Relaxed structures: amorphous Al40Ta31Si29 oxide

A learned potential made each cell by melting and quenching, and set its density. DFT then relaxed only the atoms.

A cell of the glass (Al11O55Si8Ta9), relaxed in r2SCAN:
83
Lattice="10.645 0 0 0 10.645 0 0 0 10.645" pbc="T T T"
Al 7.536 2.11 0.067
Al 1.112 9.403 0.401
Al 2.828 3.913 0.455
O 6.013 6.511 0.678
O 0.575 7.676 0.698
O 4.391 4.772 0.793
O 7.029 3.696 1.014
Si 4.36 6.419 0.961
Ta 7.595 7.736 1.056
O 8.477 1.209 1.223
O 2.854 2.326 1.205
O 6.215 9.081 1.229
O 1.742 5.003 1.264
Ta 0.163 5.922 1.254
O 4.263 0.085 1.654
O 8.481 6.145 1.715
O 1.425 10.334 1.818
O 4.068 6.942 2.431
O 8.579 8.708 2.42
Si 5.54 10.007 2.399
Ta 2.371 1.126 2.52
Ta 8.05 4.336 2.611
O 9.953 4.37 2.708
Si 8.072 1.116 2.752
O 6.651 0.385 2.981
O 0.871 1.915 3.243
O 0.682 6.423 3.275
O 8.029 2.594 3.388
O 5.082 9.057 3.608
O 9.248 0.306 3.688
Si 3.98 7.868 3.777
O 2.533 8.535 3.877
Si 9.046 9.26 3.87
O 3.548 1.257 4.067
Al 0.195 4.982 4.14
O 7.365 5.088 4.119
Al 1.123 7.719 4.398
O 10.41 8.762 4.462
Al 0.037 1.163 4.609
O 7.871 9.147 4.942
O 1.275 4.093 5.132
O 4.262 6.989 5.082
O 1.385 0.372 5.383
O 9.782 5.689 5.386
Al 8.046 5.443 5.749
O 10.161 2.295 5.806
Ta 3.093 1.092 5.899
O 1.509 6.851 5.994
O 7.456 6.934 6.308
Si 0.701 3.22 6.394
Al 3.273 6.605 6.435
Si 7.632 8.492 6.402
O 4.384 2.308 6.616
O 3.844 10.177 6.636
Al 0.176 5.961 6.851
O 6.216 9.085 6.881
O 1.978 2.396 6.997
O 8.108 4.338 7.076
O 3.498 5.066 7.164
O 8.877 8.984 7.393
O 0.212 4.301 7.526
Si 4.771 9.191 7.501
O 3.786 7.859 7.711
Ta 3.783 3.467 8.111
O 9.703 6.473 8.13
O 1.152 7.876 8.563
Ta 8.87 4.528 8.777
Ta 9.942 8.343 8.834
O 5.027 9.649 9.033
O 3.663 1.514 9.132
O 5.29 3.867 9.124
Al 2.775 8.051 9.248
O 2.498 3.841 9.428
O 8.517 2.822 9.468
O 7.457 5.377 9.558
O 10.478 9.782 9.889
O 8.461 8.021 10.138
Ta 4.413 0.331 10.225
O 2.673 9.57 10.171
O 10.089 5.112 10.411
O 3.517 7.002 10.402
O 6.045 1.211 10.464
Al 6.068 4.743 10.459

A cell of the glass (Al11O55Si8Ta9), relaxed in r2SCAN:
83
Lattice="10.645 0 0 0 10.645 0 0 0 10.645" pbc="T T T"
O 10.642 6.068 0.207
Ta 10.366 4.259 0.388
Al 1.229 7.341 0.385
O 5.73 8.64 0.354
O 4.794 0.38 0.498
Al 6.654 7.077 0.584
O 8.379 4.019 0.674
Al 3.905 5.401 0.779
O 2.691 9.378 0.823
O 3.17 3.712 0.898
O 8.152 9.175 0.929
Ta 6.626 10.308 0.893
Si 9.569 1.051 1.048
Si 7.171 2.982 1.007
O 7.92 1.406 1.21
O 10.361 2.397 1.232
O 2.669 6.653 1.26
O 0.428 8.422 1.59
O 1.996 1.208 1.777
O 0.865 4.423 1.961
Al 9.446 8.914 2.063
Ta 1.542 10.061 2.103
O 7.167 6.795 2.205
O 10.118 10.634 2.193
O 6.348 3.295 2.311
Ta 1.95 2.951 2.546
O 4.532 5.441 2.515
O 6.132 10.153 2.716
Al 3.453 6.809 2.906
O 4.262 8.305 2.976
O 3.56 3.138 3.404
Al 5.137 3.956 3.367
O 8.938 8.242 3.52
Si 7.64 7.292 3.692
Si 5.326 9.183 3.811
O 1.989 9.859 3.839
O 1.019 2.653 4.164
O 2.53 6.414 4.338
O 6.447 8.162 4.412
O 8.048 6.102 4.708
O 4.572 10.054 4.924
O 5.813 3.853 5.011
Al 2.906 10.295 5.337
Si 1.532 2.551 5.738
O 2.407 1.226 5.881
O 2.43 3.945 5.975
Al 9.015 5.612 6.021
O 0.127 5.773 6.029
Ta 1.989 5.752 5.969
O 8.341 3.966 6.535
O 2.382 9.152 6.608
O 0.304 2.766 6.727
Ta 6.244 3.85 6.823
O 4.936 5.13 7.193
O 2.913 6.57 7.352
O 5.747 2.219 7.623
Al 9.508 3.012 7.602
O 8.575 6.469 7.582
O 9.03 1.44 8.135
O 6.095 7.537 8.176
O 0.575 10.486 8.281
Al 7.816 7.929 8.402
Ta 2.119 9.383 8.407
O 8.768 9.356 8.371
O 6.9 4.625 8.595
Ta 4.567 6.498 8.587
Si 9.628 0.054 8.699
Si 8.234 5.434 8.877
O 9.472 4.343 8.965
O 3.663 10.49 8.981
O 3.532 2.473 9.246
Ta 5.186 1.41 9.344
O 3.701 8.078 9.276
O 1.192 8.105 9.434
O 6.655 0.203 9.576
O 3.298 5.139 9.601
O 1.118 3.562 9.881
O 7.934 6.739 9.908
Si 2.728 3.641 9.953
O 9.794 0.279 10.32
O 6.129 2.69 10.422
O 5.307 6.115 10.517
Al 4.148 9.408 10.46

A cell of the glass (Al12O54Si8Ta8), relaxed in r2SCAN:
82
Lattice="10.5769 0 0 0 10.5769 0 0 0 10.5769" pbc="T T T"
Ta 4.239 9.624 0.011
Al 7.075 1.489 0.115
O 0.301 8.954 0.051
O 7.128 5.551 0.378
O 6.066 0.101 0.768
O 8.671 1.495 0.855
O 9.396 6.88 1.126
O 0.713 0.701 1.187
O 1.272 3.298 1.381
Si 2.748 3.98 1.381
O 9.147 4.048 1.413
Al 7.154 9.358 1.353
Al 7.292 4.084 1.482
Ta 10.2 2.269 1.624
Al 10.295 8.385 1.551
O 3.501 9.454 1.746
O 2.462 5.439 2.097
O 3.927 3.257 2.17
O 8.822 9.233 2.178
Al 9.282 5.565 2.339
O 6.136 8.419 2.369
O 6.799 2.743 2.617
O 1.159 8.295 2.627
O 7.62 5.295 3.026
Si 2.636 9.001 3.021
O 9.682 2.228 3.373
Al 5.109 2.869 3.387
O 10.561 5.927 3.418
Ta 1.831 6.341 3.61
O 3.248 7.616 3.611
O 7.761 0.306 3.726
Al 7.951 1.994 3.812
Si 8.609 9.547 3.837
Si 6.077 8.274 3.98
O 4.744 1.361 4.102
O 2.691 10.174 4.112
O 5.577 4.215 4.402
Si 6.648 5.389 4.407
O 5.784 6.751 4.444
O 7.63 8.44 4.482
O 10.032 9.407 4.505
O 5.108 9.353 4.67
Si 4.124 0.079 4.83
O 2.462 5.129 4.96
O 7.604 2.506 5.451
O 1.28 7.279 5.557
O 7.724 5.384 5.672
Al 0.06 8.553 5.879
O 3.804 0.378 6.366
O 9.383 7.435 6.541
Ta 2.001 5.789 6.664
O 6.656 0.2 6.84
O 0.513 9.766 7.007
Ta 8.92 5.791 7.088
O 9.285 1.309 7.208
Ta 7.52 2.064 7.238
O 0.182 5.259 7.172
O 2.773 4.181 7.498
O 3.271 6.784 7.601
O 5.508 2.534 7.729
Al 4.517 0.988 7.774
Si 10.046 0.023 7.874
O 6.112 7.983 7.901
O 7.906 3.818 8.042
O 8.827 9.518 8.176
Ta 6.953 9.639 8.29
Al 4.79 6.975 8.514
O 5.372 5.23 8.744
Ta 3.989 3.626 8.756
O 8.263 6.188 8.842
O 3.445 1.886 8.897
O 5.058 10.3 8.923
O 7.364 0.958 9.071
O 0.205 0.594 9.202
Al 6.978 4.638 9.372
O 4.378 7.895 10.02
O 2.55 10.204 10.036
O 3.257 4.212 10.404
O 7.435 8.572 10.365
Si 0.955 10.401 10.408
O 6.637 3.213 10.544
Al 8.093 6.946 10.46

A cell of the glass (Al10O51Si8Ta8), relaxed in r2SCAN:
77
Lattice="10.3908 0 0 0 10.3908 0 0 0 10.3908" pbc="T T T"
Ta 6.959 1.386 0.064
Si 3.761 2.186 0.141
O 5.38 2.452 0.148
O 0.609 7.778 0.159
O 2.903 3.532 0.271
O 8.924 5.51 0.389
O 8.171 2.965 0.456
O 0.833 0.032 0.563
Ta 9.766 9.241 0.638
Si 1.679 4.565 0.684
Al 2.236 7.4 0.93
O 3.451 1.077 1.227
O 6.261 6.514 1.342
O 0.494 3.715 1.403
Al 9.198 4.096 1.432
O 2.166 5.809 1.609
Al 2.106 0.173 1.742
O 6.962 0.56 1.796
O 2.53 8.83 2.042
O 9.811 8.948 2.427
Al 5.555 6.323 2.941
O 9.151 1.206 2.988
O 4.935 4.682 3.043
O 8.6 4.315 3.066
O 1.594 0.94 3.298
Si 7.555 0.924 3.266
O 4.313 7.422 3.388
Si 3.067 8.385 3.61
O 6.948 2.321 3.797
Al 0.074 8.36 4.001
O 6.827 6.18 4.18
O 1.686 7.79 4.183
O 3.993 2.176 4.281
Ta 0.047 1.194 4.395
O 9.28 7.237 4.383
O 3.474 9.727 4.381
O 7.42 10.178 4.413
Ta 4.613 3.859 4.642
Ta 7.922 3.765 4.677
Al 2.974 0.909 4.828
O 10.281 9.882 4.948
Si 7.954 6.836 5.111
O 9.264 2.604 5.269
O 3.323 4.767 5.549
O 6.224 3.874 5.648
O 1.486 1.723 5.69
O 8.473 5.458 5.982
O 7.385 8.06 6.009
Si 7.379 9.683 5.98
O 0.727 5.567 6.564
O 5.936 10.187 6.574
O 3.459 0.905 6.663
O 8.488 10.316 6.935
Al 2.38 5.234 6.966
Si 9.676 5.408 7.216
Ta 1.94 1.862 7.62
O 2.182 3.612 7.718
O 3.461 6.248 7.849
Ta 4.692 0.038 7.919
O 9.358 4.017 7.97
O 3.874 8.821 8.022
O 0.283 1.274 8.204
Al 8.954 0.853 8.304
O 9.371 6.607 8.262
O 7.649 2.048 8.616
Si 4.131 7.337 8.778
O 3.413 1.444 9.023
O 5.756 7.315 8.98
Al 8.108 3.703 9.119
O 6.899 4.918 9.242
O 5.873 0.168 9.384
O 1.106 5.263 9.72
Al 10.153 6.365 9.812
O 8.665 0.203 9.983
Ta 7.098 6.564 10.116
O 3.489 7.543 10.202
O 8.401 7.987 10.332

A cell of the glass (Al11O55Si8Ta9), relaxed in r2SCAN:
83
Lattice="10.645 0 0 0 10.645 0 0 0 10.645" pbc="T T T"
O 8.603 4.498 0.086
O 4.048 8.594 0.137
Al 0.138 0.411 0.172
O 2.407 6.199 0.181
O 9.3 10.086 0.277
Ta 7.838 2.933 0.721
Si 2.759 9.28 0.826
O 5.886 7.012 1.193
O 7.385 1.025 1.262
O 10.396 6.278 1.326
O 0.87 1.304 1.512
Si 4.488 3.712 1.469
O 6.162 3.703 1.469
Al 1.528 6.503 1.576
O 3.292 10.486 1.69
O 1.924 8.25 1.923
O 8.666 8.231 2.05
Ta 8.038 10.106 2.08
O 3.719 2.522 2.172
Al 2.569 1.255 2.278
O 9.007 2.815 2.343
O 4.347 5.087 2.336
O 8.008 5.659 2.375
Si 9.177 6.763 2.398
Ta 6.128 5.777 2.702
O 0.851 3.653 2.914
O 9.367 0.283 3.065
Ta 10.51 2.049 3.134
O 2.002 6.105 3.267
O 6.592 9.691 3.302
Al 2.217 7.856 3.724
O 1.764 1.086 3.816
O 9.812 6.762 3.872
O 3.705 8.707 3.916
O 6.158 7.115 3.986
Al 1.614 4.588 4.156
O 6.212 4.477 4.255
Ta 5.397 8.818 4.58
O 0.015 2.345 5.103
O 1.184 7.797 5.108
O 2.439 3.475 5.234
Si 10.596 6.766 5.277
Al 1.876 1.637 5.462
O 0.459 5.163 5.485
O 8.592 4.258 5.627
O 5.381 10.189 5.811
Ta 6.792 4.289 6.012
Al 10.109 3.675 6.14
O 4.863 7.634 6.222
O 3.559 1.62 6.373
O 9.638 7.118 6.512
O 1.227 0.363 6.578
Al 3.469 3.387 6.671
O 4.792 4.532 6.707
O 6.819 2.603 6.967
Al 4.49 0.297 7.108
O 6.849 5.816 7.11
Ta 5.046 6.432 7.578
O 9.893 2.939 7.727
Si 9.799 7.669 8.038
O 0.628 8.45 7.989
O 3.325 9.912 7.961
O 2.518 3.509 8.101
Ta 1.511 10.064 8.121
O 5.626 0.718 8.347
Si 6.816 1.754 8.35
O 3.342 6.036 8.329
O 8.668 8.745 8.378
O 8.273 0.839 8.517
Si 9.662 1.817 8.815
O 0.284 0.759 9.009
O 9.896 6.496 9.096
O 5.653 7.312 9.156
Ta 2.563 4.733 9.574
Al 8.124 9.775 9.621
O 6.912 2.675 9.656
O 0.783 4.335 10.03
O 9.514 2.06 10.406
Al 10.051 5.35 10.355
O 1.604 9.851 10.394
O 3.923 3.869 10.59
Si 5.586 8.047 10.62
O 6.757 9.218 10.608

A cell of the glass (Al11O55Si8Ta9), relaxed in r2SCAN:
83
Lattice="10.645 0 0 0 10.645 0 0 0 10.645" pbc="T T T"
O 3.783 0.76 0.063
O 6.599 6.944 0.067
Si 6.963 2.433 0.204
O 3.676 8.937 0.289
O 7.692 0.901 0.634
Si 3.845 2.283 0.608
Ta 0.399 5.882 0.711
O 5.454 2.555 0.775
O 4.423 5.355 0.75
O 0.443 0.668 0.882
O 7.91 3.478 0.946
Ta 8.09 7.353 1.038
O 2.081 6.567 1.352
O 10.454 4.493 1.727
O 10.209 7.479 1.724
Si 3.487 5.885 1.902
O 3.025 2.412 1.984
O 7.793 9.075 1.951
Ta 3.503 8.862 2.153
Al 9.044 3.535 2.251
Ta 8.222 0.194 2.381
O 7.75 6.293 2.508
Al 0.358 0.92 2.561
O 9.429 1.83 2.643
O 4.212 7.227 2.608
O 1.792 9.057 2.81
Al 0.131 8.505 3.025
O 4.646 9.939 3.123
O 9.973 10.115 3.05
O 3.065 5.012 3.171
O 6.884 0.557 3.592
Al 3.007 2.322 3.716
O 8.49 4.103 3.803
O 5.579 4.843 3.927
O 1.451 1.321 3.966
O 4.533 1.649 4.143
Si 5.355 0.312 4.246
Ta 7.261 5.329 4.4
O 10.376 7.801 4.577
Al 3.978 5.015 4.663
O 7.601 7.16 5.004
O 3.084 3.526 5.16
Al 1.158 0.839 5.745
Ta 8.982 8.128 5.746
O 5.451 10.346 5.696
O 8.637 9.957 5.795
O 4.213 5.882 6.107
O 7.077 4.683 6.238
O 10.27 1.417 6.341
O 1.086 9.81 6.332
O 2.581 1.45 6.521
Si 3.164 2.921 6.711
O 7.634 2.184 6.768
Ta 8.719 0.765 7.13
O 3.005 7.949 7.068
O 5.643 7.929 7.107
O 4.747 2.963 7.171
Si 4.326 7.002 7.275
Al 5.6 9.639 7.282
O 9.186 7.494 7.45
Ta 6.459 3.535 7.664
O 2.298 3.817 7.737
Ta 1.91 9.25 7.908
O 7.157 10.28 7.944
O 4.13 9.931 8.421
O 4.243 6.469 8.789
O 0.704 8.164 8.843
O 1.58 0.071 9.002
O 9.324 0.545 8.976
O 6.265 4.768 9
Al 9.662 7.788 9.104
O 6.978 2.318 9.237
Si 1.81 3.63 9.289
O 0.592 2.62 9.418
Al 7.654 10.278 9.69
Al 0.333 0.963 9.83
O 1.247 5.056 9.892
Al 5.33 5.907 9.995
Si 4.448 10.108 10.026
O 3.151 3.199 10.109
O 8.62 8.823 10.079
O 9.453 6.432 10.294
O 6.006 9.968 10.256
